Relaxed structures from a DFT study of the aqueous cleavage of the Ge-Si bond of GeH(SiH3)2-SiH3 (a cluster model of SiGe) by F⁻; 3 further explicit waters

They can include metastable forms and fragments. Learned potentials proposed many of the starting structures.

The reactants' complex (1 F, 1 Ge, 16 H, 3 O and 3 Si atoms, charge -1, singlet), relaxed in B3LYP-D4 in a continuum of water:
24
pbc="F F F"
Si -1.392 0.563 1.741
Ge -0.295 -1.098 0.417
Si -1.016 -0.965 -1.858
Si -0.821 -3.262 1.29
F 1.706 2.308 -0.882
O -0.558 3.405 -1.467
O 2.557 0.17 -2.071
O 2.142 1.803 1.623
H -0.831 0.602 3.116
H -2.837 0.223 1.834
H -1.271 1.914 1.135
H 1.237 -0.904 0.493
H -0.835 0.402 -2.407
H -0.267 -1.929 -2.705
H -2.461 -1.31 -1.924
H -0.149 -4.331 0.504
H -0.392 -3.382 2.709
H -2.289 -3.484 1.224
H -1.198 3.021 -0.851
H 0.31 2.968 -1.232
H 2.411 -0.539 -1.427
H 2.217 0.991 -1.614
H 1.966 1.993 0.658
H 2.066 0.84 1.694

The products' complex (1 F, 1 Ge, 16 H, 3 O and 3 Si atoms, charge -1, singlet), relaxed in B3LYP-D4 in a continuum of water:
24
pbc="F F F"
Si 1.807 0.675 1.312
Ge -0.319 -0.4 1.388
Si -1.171 -1.424 -0.589
Si 0.673 2.011 -2.268
F 1.091 -2.218 1.155
O -1.526 1.084 1.644
O -4.074 0.196 1.676
O 2.747 -2.603 -0.771
H 2.445 0.444 -0.01
H 2.713 0.154 2.369
H 1.688 2.148 1.497
H -0.696 -1.079 2.717
H -0.123 -1.486 -1.64
H -1.638 -2.807 -0.308
H -2.323 -0.663 -1.15
H -0.197 1.714 -1.103
H 1.297 0.758 -2.755
H -0.149 2.611 -3.348
H 1.729 2.968 -1.858
H -1.433 1.725 0.923
H -4.248 -0.132 0.782
H -3.139 0.537 1.641
H 2.754 -1.778 -1.277
H 2.094 -2.436 -0.027

An intermediate (1 F, 1 Ge, 16 H, 3 O and 3 Si atoms, charge -1, singlet), relaxed in B3LYP-D4 in a continuum of water:
24
pbc="F F F"
Si 1.479 -1.459 0.892
Ge 1.091 -0.602 -1.308
Si -0.538 1.03 -1.942
Si -1.211 1.273 1.981
F 2.632 0.508 -1.436
O -2.632 -1.475 0.714
O 2.423 2.48 0.485
O -0.921 -2.09 -1.297
H 2.096 -2.807 0.755
H 2.431 -0.58 1.616
H 0.226 -1.589 1.667
H 1.491 -1.571 -2.438
H -0.81 0.87 -3.396
H 0.002 2.393 -1.714
H -1.807 0.862 -1.198
H -0.495 1.445 3.322
H -1.594 2.743 1.801
H 0.053 1.329 1.116
H -3.501 -1.226 0.362
H -2.295 -0.637 1.159
H 1.56 2.213 0.855
H 2.578 1.819 -0.221
H -1.558 -1.899 -0.556
H -0.701 -3.031 -1.218

An intermediate (1 F, 1 Ge, 16 H, 3 O and 3 Si atoms, charge -1, singlet), relaxed in B3LYP-D4 in a continuum of water:
24
pbc="F F F"
Si 0.523 -1.701 1.397
Ge -0.361 0.506 1.691
Si -0.852 2.08 -0.051
Si 2.739 1.062 -0.064
F -2.121 0.076 2.21
O 1.045 -0.391 -2.586
O -1.265 -1.627 -1.742
O -3.372 -0.772 -0.135
H 1.303 -1.814 0.144
H 1.41 -2.002 2.55
H -0.596 -2.677 1.386
H 0.099 1.185 2.999
H 0.193 3.13 -0.105
H -0.985 1.428 -1.373
H -2.151 2.713 0.303
H 3.888 0.255 0.54
H 3.289 2.445 0.277
H 1.849 0.964 1.202
H 0.825 0.284 -3.248
H 1.563 0.106 -1.887
H -0.996 -2.54 -1.564
H -0.434 -1.16 -2.005
H -2.59 -1.039 -0.669
H -3.005 -0.513 0.731
